Relaxed structures from a DFT study of WCl5 adsorbed on bare cubic TaN(100), distorted

They can include metastable forms and reference structures, such as a clean host or a free molecule. Learned potentials proposed many of the starting structures, and made any amorphous part.

A slab (Cl5N48Ta48W, net moment 0.7 μB), relaxed in r2SCAN+rVV10 with the first 32 atoms held:
102
Lattice="12.4087 0 0 0 12.4087 0 0 0 26" pbc="T T F"
N 0 0 5
N 3.102 0 5
N 6.204 0 5
N 9.306 0 5
Ta 1.551 1.551 5
Ta 4.653 1.551 5
Ta 7.755 1.551 5
Ta 10.858 1.551 5
N 0 3.102 5
N 3.102 3.102 5
N 6.204 3.102 5
N 9.306 3.102 5
Ta 1.551 4.653 5
Ta 4.653 4.653 5
Ta 7.755 4.653 5
Ta 10.858 4.653 5
N 0 6.204 5
N 3.102 6.204 5
N 6.204 6.204 5
N 9.306 6.204 5
Ta 1.551 7.755 5
Ta 4.653 7.755 5
Ta 7.755 7.755 5
Ta 10.858 7.755 5
N 0 9.306 5
N 3.102 9.306 5
N 6.204 9.306 5
N 9.306 9.306 5
Ta 1.551 10.858 5
Ta 4.653 10.858 5
Ta 7.755 10.858 5
Ta 10.858 10.858 5
N 7.703 1.75 7.049
N 7.705 4.454 7.049
Ta 2.933 0.012 7.108
N 10.809 1.383 7.1
N 1.528 1.729 7.124
Ta 3.266 3.102 7.146
Ta 5.975 3.103 7.087
N 1.531 4.477 7.123
N 10.808 4.823 7.099
Ta 2.934 6.194 7.109
N 4.621 7.585 7.137
N 10.8 7.556 7.108
N 1.561 7.931 7.145
N 7.822 7.928 7.103
Ta 3.252 9.306 7.11
N 1.562 10.682 7.145
N 7.824 10.685 7.101
N 4.619 11.028 7.137
N 10.799 11.056 7.109
Ta 6.332 0.014 7.222
Ta 9.098 0.037 7.193
N 4.621 1.377 7.189
Ta 9.449 3.102 7.177
Ta 12.234 3.103 7.195
N 4.619 4.827 7.189
Ta 0.084 6.209 7.213
Ta 6.331 6.189 7.223
Ta 9.096 6.167 7.192
Ta 6.117 9.307 7.211
Ta 9.529 9.306 7.15
Ta 12.262 9.306 7.163
Ta 0.082 12.404 7.214
Ta 1.406 1.444 9.221
Ta 7.799 1.41 9.234
Ta 10.969 1.473 9.22
Ta 10.968 4.728 9.218
Ta 1.407 4.759 9.219
Ta 7.797 4.794 9.234
Ta 1.401 7.662 9.234
Ta 10.942 7.672 9.22
Ta 4.763 7.881 9.239
Ta 7.608 7.859 9.225
Ta 4.763 10.732 9.239
Ta 7.608 10.752 9.224
Ta 10.945 10.943 9.221
Ta 1.4 10.952 9.235
N 2.959 3.102 9.299
N 6.321 3.102 9.342
N 9.326 3.102 9.319
N 3.046 6.236 9.315
N 9.321 9.306 9.349
N 3.046 12.378 9.313
N 9.308 6.291 9.423
N 3.092 9.307 9.351
N 9.309 12.321 9.424
Ta 4.643 1.642 9.502
N 12.396 3.102 9.536
Ta 4.645 4.564 9.504
N 6.115 6.216 9.47
N 0.007 9.307 9.549
N 6.115 12.398 9.468
N 12.379 6.214 9.902
N 12.381 12.399 9.911
N 6.2 9.307 9.962
W 5.804 3.102 11.459
Cl 7.675 1.446 11.693
Cl 7.675 4.756 11.694
Cl 4.096 1.423 11.839
Cl 4.095 4.778 11.84
Cl 5.957 3.1 13.85

A slab (Cl5N48Ta48W, net moment 0.8 μB), relaxed in r2SCAN+rVV10 with the first 32 atoms held:
102
Lattice="12.4087 0 0 0 12.4087 0 0 0 26" pbc="T T F"
N 0 0 5
N 3.102 0 5
N 6.204 0 5
N 9.306 0 5
Ta 1.551 1.551 5
Ta 4.653 1.551 5
Ta 7.755 1.551 5
Ta 10.858 1.551 5
N 0 3.102 5
N 3.102 3.102 5
N 6.204 3.102 5
N 9.306 3.102 5
Ta 1.551 4.653 5
Ta 4.653 4.653 5
Ta 7.755 4.653 5
Ta 10.858 4.653 5
N 0 6.204 5
N 3.102 6.204 5
N 6.204 6.204 5
N 9.306 6.204 5
Ta 1.551 7.755 5
Ta 4.653 7.755 5
Ta 7.755 7.755 5
Ta 10.858 7.755 5
N 0 9.306 5
N 3.102 9.306 5
N 6.204 9.306 5
N 9.306 9.306 5
Ta 1.551 10.858 5
Ta 4.653 10.858 5
Ta 7.755 10.858 5
Ta 10.858 10.858 5
N 4.722 11.056 7.05
Ta 6.386 0.069 7.102
N 10.857 1.363 7.133
N 1.639 1.741 7.103
Ta 3.358 3.059 7.117
Ta 9.496 3.095 7.105
N 1.596 4.468 7.095
N 7.787 4.479 7.126
N 4.615 4.813 7.088
Ta 9.148 6.209 7.1
N 4.537 7.56 7.117
N 10.789 7.647 7.125
N 1.608 7.958 7.12
N 7.797 7.952 7.136
N 1.563 10.689 7.084
N 7.635 10.692 7.051
N 10.968 11.052 7.136
Ta 0.195 0.026 7.203
N 4.67 1.359 7.198
N 7.859 1.697 7.204
Ta 6.105 3.051 7.203
Ta 12.332 3.108 7.209
N 10.847 4.841 7.167
Ta 0.125 6.231 7.175
Ta 2.869 6.212 7.154
Ta 6.287 6.208 7.204
Ta 6.008 9.277 7.17
Ta 12.32 9.309 7.227
Ta 3.284 9.354 7.2
Ta 9.402 9.428 7.154
Ta 9.189 12.337 7.192
Ta 2.961 12.398 7.186
Ta 1.446 1.643 9.216
Ta 11.002 1.673 9.226
Ta 1.444 4.594 9.207
Ta 11.011 4.563 9.248
Ta 4.784 4.761 9.207
Ta 7.651 4.828 9.232
Ta 4.776 7.62 9.222
Ta 7.601 7.652 9.235
Ta 1.445 7.83 9.223
Ta 10.959 7.881 9.23
Ta 4.583 10.711 9.224
Ta 1.459 10.806 9.217
Ta 11.007 10.79 9.235
Ta 7.918 10.895 9.232
N 3.102 0.038 9.343
N 3.117 3.16 9.281
N 9.36 3.155 9.312
N 9.305 6.239 9.345
N 6.215 12.28 9.35
N 9.403 0.077 9.363
N 3.051 6.19 9.37
N 3.081 9.208 9.431
N 6.231 9.292 9.396
N 9.322 9.271 9.393
Ta 4.802 1.533 9.502
Ta 7.67 1.573 9.503
N 6.252 3.219 9.464
N 12.365 6.232 9.546
N 0.007 0.009 9.555
N 0.046 3.12 9.905
N 0.031 9.316 9.876
N 6.202 6.208 9.969
W 6.239 0.348 11.495
Cl 4.595 10.882 11.688
Cl 7.95 10.962 11.696
Cl 4.509 2.015 11.854
Cl 7.937 2.038 11.863
Cl 6.223 0.196 13.879

A slab (Cl5N48Ta48W), relaxed in rev-vdW-DF2 with the first 32 atoms held:
102
Lattice="12.4534 0 0 0 12.4534 0 0 0 26.0936" pbc="T T F"
N 0 0 5.018
N 3.113 0 5.018
N 6.226 0 5.018
N 9.339 0 5.018
Ta 1.557 1.557 5.018
Ta 4.67 1.557 5.018
Ta 7.783 1.557 5.018
Ta 10.897 1.557 5.018
N 0 3.113 5.018
N 3.113 3.113 5.018
N 6.226 3.113 5.018
N 9.339 3.113 5.018
Ta 1.557 4.67 5.018
Ta 4.67 4.67 5.018
Ta 7.783 4.67 5.018
Ta 10.897 4.67 5.018
N 0 6.226 5.018
N 3.113 6.226 5.018
N 6.226 6.226 5.018
N 9.339 6.226 5.018
Ta 1.557 7.783 5.018
Ta 4.67 7.783 5.018
Ta 7.783 7.783 5.018
Ta 10.897 7.783 5.018
N 0 9.339 5.018
N 3.113 9.339 5.018
N 6.226 9.339 5.018
N 9.339 9.339 5.018
Ta 1.557 10.897 5.018
Ta 4.67 10.897 5.018
Ta 7.783 10.897 5.018
Ta 10.897 10.897 5.018
N 10.861 1.39 7.141
N 1.549 1.727 7.142
N 7.752 1.738 7.091
Ta 6.031 3.113 7.129
N 1.548 4.499 7.142
N 7.751 4.488 7.091
N 10.862 4.837 7.142
N 10.86 7.596 7.15
N 7.817 7.953 7.146
N 7.816 10.727 7.146
N 10.86 11.084 7.15
Ta 2.957 0.001 7.151
Ta 9.151 0.017 7.208
N 4.641 1.39 7.208
Ta 3.283 3.113 7.181
Ta 9.478 3.114 7.197
Ta 12.303 3.113 7.225
N 4.641 4.836 7.208
Ta 0.095 6.228 7.242
Ta 2.956 6.225 7.151
Ta 9.151 6.209 7.208
N 4.646 7.62 7.164
N 1.559 7.953 7.164
Ta 3.249 9.34 7.155
Ta 6.124 9.34 7.248
Ta 9.528 9.34 7.172
Ta 12.317 9.34 7.206
N 1.558 10.727 7.164
N 4.647 11.06 7.164
Ta 0.094 12.452 7.241
Ta 6.342 0.022 7.253
Ta 6.342 6.204 7.253
Ta 1.445 1.468 9.249
Ta 1.445 4.758 9.249
Ta 7.826 1.426 9.286
Ta 10.992 1.516 9.259
Ta 10.991 4.711 9.26
Ta 7.827 4.801 9.286
Ta 1.431 7.728 9.266
Ta 10.959 7.742 9.263
Ta 7.672 7.847 9.264
Ta 4.75 7.886 9.272
Ta 4.751 10.794 9.272
Ta 7.672 10.834 9.264
Ta 10.959 10.938 9.263
Ta 1.431 10.952 9.266
N 2.987 3.114 9.353
N 6.349 3.113 9.389
N 9.371 3.113 9.379
N 3.074 6.26 9.361
N 3.086 9.34 9.415
N 9.357 9.34 9.423
N 3.074 12.42 9.361
Ta 4.677 1.636 9.523
Ta 4.677 4.591 9.523
N 6.151 6.245 9.514
N 9.35 6.301 9.464
N 6.151 12.435 9.514
N 9.35 12.379 9.464
N 12.449 3.113 9.585
N 12.448 9.34 9.618
N 12.421 6.24 9.804
N 6.239 9.34 9.843
N 12.421 12.44 9.805
W 5.848 3.113 11.516
Cl 7.709 1.453 11.753
Cl 7.709 4.774 11.753
Cl 4.142 1.429 11.879
Cl 4.142 4.798 11.879
Cl 5.986 3.113 13.911

A slab (Cl5N48Ta48W), relaxed in vdW-DF2 with the first 32 atoms held:
102
Lattice="12.7711 0 0 0 12.7711 0 0 0 26.7592" pbc="T T F"
N 0 0 5.146
N 3.193 0 5.146
N 6.385 0 5.146
N 9.578 0 5.146
Ta 1.596 1.596 5.146
Ta 4.789 1.596 5.146
Ta 7.981 1.596 5.146
Ta 11.175 1.596 5.146
N 0 3.193 5.146
N 3.193 3.193 5.146
N 6.385 3.193 5.146
N 9.578 3.193 5.146
Ta 1.596 4.789 5.146
Ta 4.789 4.789 5.146
Ta 7.981 4.789 5.146
Ta 11.175 4.789 5.146
N 0 6.385 5.146
N 3.193 6.385 5.146
N 6.385 6.385 5.146
N 9.578 6.385 5.146
Ta 1.596 7.981 5.146
Ta 4.789 7.981 5.146
Ta 7.981 7.981 5.146
Ta 11.175 7.981 5.146
N 0 9.578 5.146
N 3.193 9.578 5.146
N 6.385 9.578 5.146
N 9.578 9.578 5.146
Ta 1.596 11.175 5.146
Ta 4.789 11.175 5.146
Ta 7.981 11.175 5.146
Ta 11.175 11.175 5.146
Ta 3.039 0.008 7.319
N 11.101 1.437 7.327
N 1.583 1.767 7.342
N 7.911 1.803 7.255
Ta 6.136 3.193 7.297
N 1.582 4.616 7.342
N 7.912 4.582 7.255
N 11.099 4.948 7.327
Ta 3.036 6.374 7.32
N 11.098 7.783 7.33
N 8.058 8.156 7.314
Ta 3.337 9.579 7.32
N 8.058 10.999 7.314
N 11.099 11.373 7.331
Ta 6.519 0.011 7.445
Ta 9.347 0.041 7.402
N 4.758 1.417 7.41
Ta 3.371 3.192 7.36
Ta 9.717 3.191 7.391
Ta 12.593 3.193 7.391
N 4.757 4.968 7.411
Ta 9.344 6.343 7.401
Ta 6.517 6.374 7.444
N 4.748 7.812 7.376
N 1.61 8.151 7.38
Ta 9.822 9.579 7.36
Ta 12.62 9.577 7.379
N 1.61 11.003 7.382
N 4.75 11.343 7.379
Ta 0.061 6.391 7.46
Ta 6.306 9.579 7.459
Ta 0.064 12.763 7.461
Ta 8.029 1.439 9.514
Ta 1.433 1.471 9.519
Ta 11.335 1.49 9.531
N 9.58 3.191 9.537
Ta 1.431 4.915 9.519
Ta 8.024 4.945 9.516
Ta 11.33 4.891 9.531
Ta 11.279 7.86 9.53
Ta 4.918 8.128 9.546
Ta 7.81 8.112 9.524
Ta 4.919 11.026 9.548
Ta 7.812 11.045 9.525
Ta 11.281 11.295 9.532
N 3.061 3.191 9.553
N 6.496 3.191 9.643
N 3.103 6.404 9.579
Ta 1.416 7.846 9.554
N 3.221 9.578 9.599
N 9.576 9.577 9.574
Ta 1.417 11.309 9.555
N 3.103 12.752 9.578
N 6.276 6.387 9.742
N 9.587 6.456 9.67
N 9.589 12.699 9.672
N 6.277 12.766 9.742
Ta 4.775 1.702 9.84
N 12.754 3.192 9.782
Ta 4.776 4.682 9.842
N 0.01 9.577 9.79
N 12.746 6.391 10.278
N 6.383 9.578 10.297
N 12.749 12.763 10.282
W 5.962 3.191 11.84
Cl 7.91 1.487 12.039
Cl 7.906 4.898 12.041
Cl 4.183 1.452 12.227
Cl 4.178 4.926 12.227
Cl 6.121 3.191 14.28
